Relaxed point defects in RbSm2CuS4 (Cmcm)

Each is one defect in a periodic cell, named by the atoms that it adds and removes. Nearby atoms may have rearranged, and its site needn't be the most stable one. Unless it was free, the lattice is the bulk crystal's, which may come from another functional.

P in place of one S atom (Cu10PRb10S39Sm20, charge -1), relaxed in r2SCAN+rVV10:
80
Lattice="-10.0491 -6.9274 0 10.0491 -6.9274 0 0 0 13.8507" pbc="T T T"
Sm -2.008 -1.867 0.848
Sm 2.008 -1.871 0.847
Sm -4.003 -8.793 0.856
Sm -0.002 -8.785 0.926
Sm 4.004 -8.795 0.857
S 2.033 -10.572 1.55
S -4.02 -3.62 1.544
S 4.021 -3.62 1.545
S -2.037 -10.57 1.555
S -0.001 -3.617 1.555
Rb -0.001 -12.362 3.461
Cu -6.042 -9.231 3.461
Cu -1.937 -9.165 3.46
Cu 1.928 -9.177 3.462
Cu 6.04 -9.231 3.46
S -8.042 -7.975 3.459
S -4.037 -7.99 3.461
S 4.036 -7.99 3.46
S 8.041 -7.975 3.461
P 0.002 -7.896 3.46
Rb -6.024 -5.456 3.46
Rb 6.025 -5.458 3.459
Rb -2.042 -5.446 3.459
Rb 2.045 -5.446 3.458
Cu -0.001 -2.275 3.463
S -2.033 -10.573 5.369
S 2.035 -10.571 5.372
S -4.018 -3.62 5.376
S 0.002 -3.619 5.369
S 4.021 -3.62 5.377
Sm 0.001 -8.78 5.995
Sm -3.999 -8.797 6.065
Sm 4.006 -8.796 6.063
Sm -2.006 -1.866 6.074
Sm 2.01 -1.865 6.074
S -6.028 -6.938 6.926
S 6.032 -6.938 6.927
S -0.001 -0.004 6.925
S -2.029 -6.936 6.975
S 2.03 -6.936 6.972
Sm -2.003 -11.977 7.774
Sm 1.999 -11.98 7.774
Sm -4.023 -5.071 7.773
Sm -0.002 -5.084 7.76
Sm 4.023 -5.072 7.773
S -4.022 -10.233 8.481
S 0 -10.243 8.479
S 4.02 -10.234 8.478
S -2.008 -3.314 8.477
S 2.006 -3.315 8.475
Cu 0.001 -11.572 10.385
Rb -6.029 -8.407 10.385
Rb -2.001 -8.399 10.385
Rb 2.002 -8.399 10.385
Rb 6.03 -8.408 10.384
S -8.035 -5.892 10.386
S -4.031 -5.882 10.385
S 0 -5.87 10.387
S 4.031 -5.884 10.385
S 8.036 -5.892 10.386
Cu -2.029 -4.65 10.387
Cu 2.03 -4.651 10.385
Cu -6.043 -4.628 10.386
Cu 6.044 -4.629 10.387
Rb 0.001 -1.479 10.385
S -4.019 -10.236 12.294
S 0.004 -10.24 12.288
S 4.023 -10.233 12.293
S -2.004 -3.314 12.296
S 2.009 -3.312 12.292
Sm -1.992 -11.976 12.998
Sm 1.998 -11.975 12.996
Sm -4.02 -5.074 12.999
Sm 0.005 -5.079 13.012
Sm 4.018 -5.073 12.999
S -6.036 -6.937 13.843
S -2.021 -6.936 13.796
S 2.025 -6.942 13.8
S 6.035 -6.933 13.842
S 0.004 -0.009 13.847

P in place of one S atom (Cu10PRb10S39Sm20, charge +1), loosely relaxed in r2SCAN+rVV10:
80
Lattice="-10.0491 -6.9274 0 10.0491 -6.9274 0 0 0 13.8507" pbc="T T T"
S -6.045 -6.917 0.005
S 6.038 -6.909 0.003
S 0.001 -0.005 0.011
Sm -0.006 -8.782 0.724
Sm -4.034 -8.778 0.809
Sm 4.04 -8.783 0.808
Sm -2.011 -1.872 0.849
Sm 2.002 -1.876 0.851
S 2.008 -10.512 1.541
S -4.025 -3.625 1.55
S 4.023 -3.624 1.547
S -2.016 -10.519 1.55
S -0.005 -3.629 1.562
Rb 0.003 -12.37 3.463
Cu -6.041 -9.231 3.458
Cu 6.04 -9.233 3.462
Cu -1.999 -9.137 3.457
Cu 1.995 -9.142 3.461
P -0.001 -8.151 3.459
S -8.035 -7.983 3.46
S -4.029 -8.033 3.461
S 4.026 -8.034 3.458
S 8.035 -7.985 3.461
Rb -6.029 -5.457 3.463
Rb -2.017 -5.47 3.463
Rb 2.018 -5.468 3.455
Rb 6.026 -5.468 3.458
Cu -0.001 -2.273 3.461
S -2.007 -10.519 5.376
S 2.012 -10.516 5.377
S -4.016 -3.625 5.373
S 0.004 -3.631 5.359
S 4.024 -3.623 5.37
Sm -4.031 -8.787 6.111
Sm 4.038 -8.789 6.111
Sm -2 -1.872 6.073
Sm 2.007 -1.87 6.071
Sm 0.005 -8.777 6.195
S -10.047 -6.925 6.912
S -6.03 -6.918 6.916
S -2.019 -6.922 6.941
S 2.024 -6.913 6.943
S 6.036 -6.924 6.911
Sm -2.01 -12.009 7.774
Sm 2.009 -12.005 7.774
Sm -4.008 -5.059 7.779
Sm 4.022 -5.059 7.777
Sm -0.008 -5.049 7.782
S -0.001 -10.262 8.516
S -4.008 -10.238 8.485
S 4.013 -10.239 8.484
S -2.011 -3.299 8.484
S 2.012 -3.309 8.481
Cu 0.001 -11.618 10.385
Rb -6.026 -8.405 10.385
Rb -2.01 -8.385 10.386
Rb 2.01 -8.387 10.39
Rb 6.027 -8.404 10.384
S -8.031 -5.888 10.387
S -4.031 -5.877 10.386
S -0.001 -5.876 10.387
S 4.032 -5.878 10.384
S 8.031 -5.887 10.385
Cu 2.027 -4.651 10.384
Cu -6.043 -4.629 10.39
Cu -2.027 -4.646 10.388
Cu 6.044 -4.628 10.385
Rb 0.001 -1.477 10.384
S 0 -10.257 12.251
S -4.011 -10.24 12.292
S 4.012 -10.242 12.291
S -2.009 -3.302 12.289
S 2.012 -3.302 12.288
Sm -2 -12.003 12.996
Sm 1.999 -12.001 12.996
Sm -4.01 -5.063 12.996
Sm 4.009 -5.063 12.992
Sm 0.002 -5.049 12.99
S -2.013 -6.918 13.828
S 2.015 -6.924 13.832

P in place of one S atom (Cu10PRb10S39Sm20, charge +3), loosely relaxed in r2SCAN+rVV10:
80
Lattice="-10.0491 -6.9274 0 10.0491 -6.9274 0 0 0 13.8507" pbc="T T T"
S 10.009 -6.95 -0.001
S -2.033 -6.942 0.006
S 1.94 -6.952 0.067
Sm -4.12 -8.808 0.687
Sm -0.09 -8.855 0.751
Sm 3.981 -8.799 0.813
Sm -2.033 -1.893 0.821
Sm 1.966 -1.902 0.8
S -2.13 -10.616 1.446
S 3.986 -3.656 1.516
S 1.937 -10.512 1.574
S -4.063 -3.613 1.572
S -0.026 -3.644 1.558
Cu -2.332 -9.143 3.128
S -4.153 -7.911 3.346
Rb -0.006 -12.427 3.41
Cu -6.1 -9.22 3.39
S -8.059 -8.002 3.421
Rb 5.996 -5.511 3.421
Cu -0.026 -2.277 3.449
Cu 5.987 -9.204 3.466
S 3.899 -8.12 3.491
S 8.014 -8.032 3.451
Rb -1.991 -5.482 3.483
Rb 1.967 -5.506 3.481
Rb -6.103 -5.395 3.501
Cu 1.893 -9.304 3.555
P -0.292 -8.594 3.823
S -1.565 -10.108 5.06
S 4.132 -3.56 5.318
S -4.004 -3.584 5.384
S 0.041 -3.599 5.362
S 2.013 -10.468 5.518
Sm -3.944 -8.671 6.001
Sm 2.065 -1.854 6.048
Sm -1.966 -1.859 6.086
Sm 4.088 -8.758 6.175
Sm 0.174 -8.614 6.597
S 6.104 -6.851 6.835
S -9.997 -6.896 6.861
S -5.958 -6.9 6.875
S -1.966 -6.833 6.944
S 2.134 -6.775 6.904
Sm 4.116 -4.964 7.745
Sm -1.929 -12.062 7.825
Sm 2.057 -12.04 7.817
Sm -3.988 -5.016 7.798
Sm 0.036 -4.937 7.798
S -3.845 -10.197 8.361
S 4.015 -10.222 8.527
S -2 -3.253 8.507
S 2.076 -3.25 8.47
S 0.027 -10.314 8.637
S 4.044 -5.857 10.325
S 8.024 -5.938 10.337
Cu 6.057 -4.618 10.291
Rb -5.987 -8.405 10.355
Rb -2.014 -8.365 10.427
Rb 6.005 -8.416 10.437
S -8.016 -5.912 10.426
S -4.025 -5.851 10.397
S 0.009 -5.864 10.362
Cu -6.039 -4.634 10.415
Cu -2.016 -4.639 10.39
Cu 2.033 -4.643 10.352
Rb 0.022 -1.493 10.417
Cu 0.004 -11.687 10.468
Rb 2.03 -8.373 10.488
S -4.048 -10.281 12.21
S -0.043 -10.272 12.296
S 3.976 -10.269 12.321
S -2.028 -3.328 12.297
S 1.995 -3.332 12.267
Sm -2.059 -12.055 12.967
Sm 1.964 -12.03 13.027
Sm -4.035 -5.069 13.028
Sm -0.016 -5.073 13
Sm 3.974 -5.093 12.965
S 5.982 -6.954 13.838
S -6.089 -6.928 13.825

P in place of one S atom (Cu10PRb10S39Sm20, atomic moments summing to 0.7 μB), loosely relaxed in r2SCAN+rVV10:
80
Lattice="-10.0491 -6.9274 0 10.0491 -6.9274 0 0 0 13.8507" pbc="T T T"
S -6.037 -6.927 0
S 0.002 -0.005 0.004
Sm -4.023 -8.791 0.835
Sm -0.004 -8.791 0.797
Sm 4.026 -8.792 0.835
Sm 2.006 -1.874 0.85
Sm -2.009 -1.871 0.85
S -2.021 -10.543 1.549
S 2.017 -10.542 1.547
S -4.02 -3.626 1.55
S 4.019 -3.625 1.549
S -0.003 -3.627 1.56
Rb 0 -12.365 3.463
Cu -6.043 -9.232 3.46
Cu 6.043 -9.233 3.461
Cu -1.988 -9.145 3.459
Cu 1.988 -9.146 3.461
P 0 -8.053 3.459
S -8.038 -7.978 3.459
S -4.033 -8.001 3.461
S 4.034 -8.001 3.461
S 8.039 -7.979 3.46
Rb -6.031 -5.456 3.46
Rb -2.021 -5.461 3.46
Rb 2.023 -5.46 3.458
Rb 6.031 -5.457 3.459
Cu 0 -2.275 3.462
S -2.015 -10.544 5.374
S 2.019 -10.543 5.373
S -4.016 -3.625 5.372
S 0.003 -3.629 5.362
S 4.019 -3.625 5.372
Sm -4.02 -8.796 6.087
Sm 0.004 -8.787 6.123
Sm 4.024 -8.794 6.086
Sm -2.001 -1.87 6.072
Sm 2.007 -1.867 6.071
S -0.001 -13.851 6.921
S -6.028 -6.928 6.919
S 6.034 -6.933 6.916
S -2.022 -6.932 6.95
S 2.023 -6.923 6.954
Sm -2.012 -11.992 7.778
Sm 2.007 -11.994 7.778
Sm -4.017 -5.062 7.778
Sm -0.007 -5.062 7.777
Sm 4.026 -5.062 7.778
S -0.001 -10.255 8.5
S -4.015 -10.231 8.483
S 4.017 -10.233 8.48
S -2.012 -3.305 8.482
S 2.01 -3.311 8.478
Cu 0.001 -11.6 10.384
Rb -6.027 -8.404 10.384
Rb -2.008 -8.391 10.384
Rb 2.009 -8.392 10.387
Rb 6.029 -8.404 10.384
S -8.032 -5.891 10.386
S -4.032 -5.88 10.385
S -0.001 -5.874 10.387
S 4.032 -5.881 10.385
S 8.032 -5.891 10.386
Cu 2.028 -4.651 10.385
Cu -6.043 -4.626 10.387
Cu -2.028 -4.648 10.388
Cu 6.043 -4.626 10.387
Rb 0 -1.475 10.385
S 0.001 -10.251 12.267
S -4.014 -10.235 12.294
S 4.018 -10.234 12.292
S -2.008 -3.306 12.292
S 2.011 -3.306 12.288
Sm -1.999 -11.991 12.993
Sm 2.002 -11.99 12.993
Sm -4.017 -5.064 12.994
Sm 0.003 -5.06 12.996
Sm 4.015 -5.063 12.994
S -2.018 -6.928 13.818
S 2.018 -6.935 13.821
S 6.035 -6.923 13.848

P in place of one S atom (Cu10PRb10S39Sm20, charge +2, atomic moments summing to 0.7 μB), loosely relaxed in r2SCAN+rVV10:
80
Lattice="-10.0491 -6.9274 0 10.0491 -6.9274 0 0 0 13.8507" pbc="T T T"
S 1.945 -6.959 0.062
Sm -4.124 -8.807 0.7
Sm -0.084 -8.852 0.762
Sm 3.992 -8.808 0.836
Sm -2.035 -1.899 0.848
Sm 1.957 -1.904 0.82
S -2.124 -10.614 1.452
S 3.981 -3.661 1.517
S 1.939 -10.527 1.575
S -0.03 -3.656 1.561
S -4.058 -3.635 1.575
Cu -2.332 -9.132 3.127
S -4.159 -7.896 3.345
Rb -0.005 -12.416 3.433
Cu -6.101 -9.226 3.389
S -8.06 -7.974 3.421
Rb 5.994 -5.505 3.424
Cu -0.018 -2.284 3.449
Cu 6.007 -9.226 3.469
S 3.913 -8.083 3.489
S 8.02 -7.99 3.45
Rb -1.998 -5.478 3.479
Rb 1.961 -5.505 3.479
Rb -6.102 -5.395 3.506
Cu 1.884 -9.296 3.555
P -0.287 -8.54 3.796
S -1.584 -10.083 5.057
S 4.124 -3.563 5.319
S -3.998 -3.607 5.383
S 0.035 -3.612 5.359
S 2.024 -10.492 5.518
Sm -3.954 -8.665 5.99
Sm 2.055 -1.854 6.028
Sm 4.096 -8.77 6.149
Sm -1.968 -1.86 6.058
Sm 0.183 -8.629 6.575
S 6.102 -6.857 6.842
S -10 -6.895 6.869
S -5.964 -6.907 6.883
S 2.131 -6.785 6.906
S -1.963 -6.842 6.956
Sm 4.11 -4.966 7.749
Sm -1.935 -12.065 7.827
Sm 2.068 -12.039 7.822
Sm -3.989 -5.018 7.811
Sm 0.031 -4.936 7.808
S -3.851 -10.199 8.359
S 4.019 -10.213 8.525
S -2 -3.247 8.503
S 2.074 -3.248 8.466
S 0.024 -10.314 8.626
S 4.043 -5.863 10.325
S 8.023 -5.934 10.34
Cu 2.034 -4.64 10.349
Cu 6.055 -4.618 10.291
Rb -5.99 -8.404 10.357
Rb -2.014 -8.366 10.424
Rb 6.008 -8.417 10.439
S -8.018 -5.915 10.426
S -4.023 -5.862 10.399
S 0.011 -5.874 10.364
Cu -6.039 -4.632 10.414
Cu -2.013 -4.635 10.388
Rb 0.022 -1.492 10.419
Cu 0.003 -11.686 10.464
Rb 2.031 -8.376 10.487
S -4.049 -10.281 12.215
S -0.042 -10.273 12.299
S 3.98 -10.264 12.326
S -2.027 -3.324 12.303
S 1.995 -3.33 12.271
Sm -2.059 -12.053 12.97
Sm 1.973 -12.031 13.022
Sm -4.035 -5.069 13.018
Sm -0.019 -5.073 12.991
Sm 3.971 -5.096 12.96
S 5.985 -6.957 13.836
S 10.006 -6.952 13.845
S -6.089 -6.939 13.814
S -2.032 -6.947 13.845
